Relaxed structures from a DFT study of interstitial C next to interstitial N in Si (Fd-3m)

They can include metastable forms, forms that only their symmetry keeps from distorting, and reference structures, such as a clean host or a free molecule. Many lattices were held, and may come from another functional. Learned potentials proposed many of the starting structures, and made any amorphous part.

A supercell with the defect (1 C, 1 N and 64 Si atoms, charge -1), relaxed in r2SCAN:
66
Lattice="10.8884 0 0 0 0 10.8885 0 -10.8885 0" pbc="T T T"
Si 6.099 -4.746 0.649
Si 8.821 -2.016 0.649
Si 8.816 -7.486 0.669
Si 0.677 -4.738 0.664
Si 0.581 -10.19 0.784
Si 6.154 -10.162 0.82
Si 3.371 -7.413 0.761
Si 3.335 -2.091 0.835
Si 7.47 -6.1 2.011
Si 10.186 -3.383 2.009
Si 4.757 -8.786 2.097
Si 10.139 -8.82 2.089
Si 2.022 -6.066 2.074
Si 4.763 -3.44 2.084
Si 1.972 -0.681 2.109
Si 7.515 -0.675 2.08
Si 3.392 -10.205 3.411
Si 8.853 -10.214 3.433
Si 0.661 -7.468 3.406
Si 6.136 -7.456 3.413
Si 3.395 -4.78 3.431
Si 8.853 -4.767 3.383
Si 0.642 -2.057 3.421
Si 6.142 -2.065 3.402
Si 7.532 -8.818 4.73
Si 2.014 -3.444 4.734
Si 4.779 -0.69 4.73
Si 2.034 -8.832 4.751
Si 4.765 -6.131 4.757
Si 10.204 -6.118 4.779
Si 7.508 -3.418 4.76
Si 10.222 -0.677 4.762
Si 6.211 -10.211 6.014
Si 3.404 -2.12 6.019
Si 0.684 -10.211 6.098
Si 3.403 -7.484 6.101
Si 6.155 -4.824 6.096
Si 8.912 -2.073 6.094
Si 8.869 -7.497 6.152
Si 0.691 -4.787 6.155
Si 4.869 -8.832 7.314
Si 2.048 -0.758 7.323
Si 4.771 -3.477 7.384
Si 7.579 -0.681 7.381
Si 10.24 -8.862 7.507
Si 2.056 -6.153 7.513
Si 7.492 -6.147 7.513
Si 10.243 -3.398 7.512
Si 3.784 -10.548 8.398
Si 6.094 -1.995 8.594
Si 8.843 -10.22 8.843
Si 6.099 -7.525 8.844
Si 3.416 -4.756 8.843
Si 0.728 -2 8.846
Si 0.728 -7.54 8.9
Si 8.815 -4.725 8.861
N 4.938 -0.825 9.074
C 3.201 -10.069 9.999
Si 7.457 -8.878 10.212
Si 4.74 -6.143 10.204
Si 10.207 -6.125 10.207
Si 2.069 -3.371 10.211
Si 7.386 -3.303 10.162
Si 10.225 -0.656 10.208
Si 2.005 -8.846 10.446
Si 4.392 -0.349 10.654

A supercell with the defect (1 C, 1 N and 64 Si atoms, charge -1), relaxed in HSE06:
66
Lattice="10.8884 0 0 0 0 10.8885 0 -10.8885 0" pbc="T T T"
Si 6.099 -4.746 0.649
Si 8.821 -2.016 0.648
Si 8.816 -7.486 0.67
Si 0.677 -4.739 0.665
Si 0.581 -10.188 0.783
Si 6.154 -10.161 0.822
Si 3.371 -7.413 0.762
Si 3.336 -2.091 0.835
Si 7.47 -6.099 2.011
Si 10.185 -3.383 2.008
Si 4.757 -8.784 2.096
Si 10.14 -8.821 2.088
Si 2.023 -6.064 2.075
Si 4.763 -3.44 2.084
Si 1.973 -0.68 2.106
Si 7.517 -0.675 2.081
Si 3.393 -10.205 3.409
Si 8.854 -10.213 3.433
Si 0.661 -7.469 3.406
Si 6.135 -7.455 3.414
Si 3.396 -4.78 3.432
Si 8.852 -4.768 3.383
Si 0.642 -2.056 3.419
Si 6.142 -2.065 3.402
Si 2.035 -8.833 4.749
Si 7.532 -8.818 4.729
Si 2.013 -3.444 4.731
Si 4.779 -0.69 4.73
Si 4.764 -6.131 4.759
Si 10.204 -6.118 4.779
Si 7.508 -3.418 4.76
Si 10.221 -0.678 4.762
Si 6.211 -10.21 6.013
Si 3.403 -2.122 6.017
Si 0.683 -10.211 6.097
Si 3.403 -7.485 6.102
Si 6.155 -4.824 6.097
Si 8.911 -2.073 6.095
Si 8.869 -7.498 6.152
Si 0.691 -4.788 6.155
Si 4.869 -8.834 7.314
Si 2.051 -0.759 7.321
Si 4.769 -3.477 7.384
Si 7.577 -0.68 7.381
Si 10.24 -8.862 7.506
Si 2.056 -6.154 7.513
Si 7.492 -6.148 7.513
Si 10.243 -3.398 7.513
Si 3.784 -10.549 8.402
Si 6.089 -1.992 8.594
Si 8.843 -10.22 8.843
Si 6.099 -7.525 8.843
Si 3.415 -4.757 8.843
Si 0.729 -2.001 8.845
Si 0.727 -7.54 8.901
Si 8.815 -4.726 8.861
N 4.937 -0.823 9.077
C 3.204 -10.067 10.002
Si 7.458 -8.877 10.213
Si 4.74 -6.143 10.204
Si 10.207 -6.125 10.207
Si 2.068 -3.373 10.212
Si 7.386 -3.303 10.16
Si 10.226 -0.657 10.206
Si 2.008 -8.846 10.447
Si 4.393 -0.346 10.656

A supercell with the defect (1 C, 1 N and 64 Si atoms, charge -1), relaxed in PBEsol:
66
Lattice="10.8884 0 0 0 0 10.8885 0 -10.8885 0" pbc="T T T"
Si 6.101 -4.748 0.648
Si 8.822 -2.017 0.648
Si 8.814 -7.486 0.667
Si 0.678 -4.738 0.661
Si 0.576 -10.191 0.788
Si 6.162 -10.166 0.82
Si 3.369 -7.416 0.756
Si 3.331 -2.102 0.842
Si 7.471 -6.1 2.01
Si 10.188 -3.382 2.007
Si 4.755 -8.79 2.089
Si 10.134 -8.815 2.091
Si 2.022 -6.065 2.072
Si 4.768 -3.446 2.089
Si 1.973 -0.679 2.107
Si 7.518 -0.68 2.085
Si 3.393 -10.207 3.409
Si 8.853 -10.216 3.437
Si 0.659 -7.465 3.405
Si 6.133 -7.458 3.408
Si 3.394 -4.781 3.437
Si 8.854 -4.767 3.382
Si 0.642 -2.055 3.421
Si 6.142 -2.067 3.406
Si 2.035 -8.831 4.745
Si 7.531 -8.816 4.727
Si 2.011 -3.441 4.735
Si 4.778 -0.688 4.732
Si 4.766 -6.133 4.758
Si 10.203 -6.116 4.78
Si 7.51 -3.419 4.762
Si 10.225 -0.677 4.764
Si 6.214 -10.214 6.014
Si 3.405 -2.12 6.02
Si 0.684 -10.207 6.095
Si 3.398 -7.482 6.099
Si 6.16 -4.829 6.097
Si 8.918 -2.077 6.093
Si 8.867 -7.498 6.152
Si 0.691 -4.786 6.157
Si 4.875 -8.821 7.31
Si 2.043 -0.757 7.322
Si 4.773 -3.479 7.383
Si 7.586 -0.68 7.378
Si 10.239 -8.861 7.504
Si 2.057 -6.151 7.513
Si 7.495 -6.148 7.517
Si 10.248 -3.396 7.517
Si 3.79 -10.547 8.387
Si 6.104 -1.999 8.592
Si 8.844 -10.219 8.843
Si 6.1 -7.523 8.846
Si 3.417 -4.755 8.843
Si 0.722 -7.533 8.896
Si 8.814 -4.721 8.864
Si 0.729 -1.996 8.852
N 4.945 -0.822 9.078
C 3.181 -10.079 9.998
Si 7.458 -8.878 10.21
Si 4.74 -6.142 10.204
Si 10.205 -6.123 10.207
Si 2.069 -3.372 10.21
Si 7.385 -3.301 10.163
Si 10.225 -0.655 10.21
Si 1.988 -8.838 10.442
Si 4.388 -0.355 10.667

A supercell with the defect (1 C, 1 N and 64 Si atoms, charge -1), relaxed in RPBE:
66
Lattice="10.8884 0 0 0 0 10.8885 0 -10.8885 0" pbc="T T T"
Si 6.101 -4.747 0.648
Si 8.821 -2.018 0.647
Si 8.815 -7.486 0.667
Si 0.677 -4.738 0.661
Si 0.576 -10.19 0.787
Si 6.16 -10.161 0.822
Si 3.371 -7.412 0.759
Si 3.331 -2.099 0.842
Si 7.471 -6.099 2.01
Si 10.187 -3.383 2.007
Si 4.755 -8.787 2.094
Si 10.135 -8.816 2.091
Si 2.021 -6.064 2.073
Si 4.767 -3.445 2.087
Si 1.972 -0.679 2.108
Si 7.517 -0.679 2.082
Si 3.393 -10.206 3.41
Si 8.853 -10.216 3.435
Si 0.66 -7.466 3.406
Si 6.136 -7.455 3.41
Si 3.395 -4.781 3.434
Si 8.854 -4.767 3.381
Si 0.642 -2.057 3.421
Si 6.142 -2.066 3.404
Si 2.034 -8.831 4.748
Si 7.532 -8.816 4.728
Si 2.011 -3.444 4.734
Si 4.778 -0.689 4.732
Si 4.766 -6.133 4.758
Si 10.204 -6.116 4.78
Si 7.51 -3.419 4.761
Si 10.224 -0.676 4.763
Si 6.214 -10.213 6.013
Si 3.405 -2.122 6.019
Si 0.684 -10.207 6.096
Si 3.4 -7.482 6.1
Si 6.16 -4.828 6.095
Si 8.917 -2.077 6.092
Si 8.869 -7.497 6.152
Si 0.691 -4.787 6.157
Si 4.874 -8.824 7.311
Si 2.043 -0.76 7.32
Si 4.772 -3.482 7.382
Si 7.586 -0.68 7.377
Si 10.24 -8.86 7.506
Si 2.056 -6.152 7.514
Si 7.494 -6.148 7.516
Si 10.246 -3.397 7.516
Si 3.786 -10.547 8.388
Si 6.107 -2.006 8.59
Si 8.844 -10.219 8.843
Si 6.1 -7.523 8.845
Si 3.417 -4.755 8.843
Si 0.728 -1.997 8.849
Si 0.721 -7.532 8.898
Si 8.815 -4.724 8.863
N 4.947 -0.826 9.078
C 3.183 -10.072 9.999
Si 7.458 -8.878 10.212
Si 4.74 -6.142 10.204
Si 10.204 -6.122 10.206
Si 2.068 -3.372 10.211
Si 7.388 -3.306 10.161
Si 10.225 -0.656 10.209
Si 1.988 -8.833 10.445
Si 4.388 -0.35 10.669
